Relaxed crystal structures

HgCdTe2 (R3m), relaxed in HSEsol:
{"group": "R3m", "cell": {"a": 4.581, "c": 22.417}, "sites": [["Hg", "3a", 0, 0, 0], ["Cd", "3a", 0, 0, 0.4998], ["Te", "3a", 0, 0, 0.1251], ["Te", "3a", 0, 0, 0.6251]]}

CdAuO2 (P-1), relaxed in HSEsol:
{"group": "P-1", "cell": {"a": 4.023, "b": 5.429, "c": 5.945, "alpha": 64.58, "beta": 73.23, "gamma": 86.53}, "sites": [["Cd", "2i", 0.2236, 0.7313, 0.5262], ["Au", "1a", 0, 0, 0], ["Au", "1e", 0.5, 0.5, 0], ["O", "2i", 0.1785, 0.1622, 0.1885], ["O", "2i", 0.219, 0.2799, 0.6441]]}

CdCN2 (R-3m), relaxed in r2SCANh:
{"group": "R-3m", "cell": {"a": 3.543, "c": 14.522}, "sites": [["Cd", "3a", 0, 0, 0], ["C", "3b", 0, 0, 0.5], ["N", "6c", 0, 0, 0.4157]]}
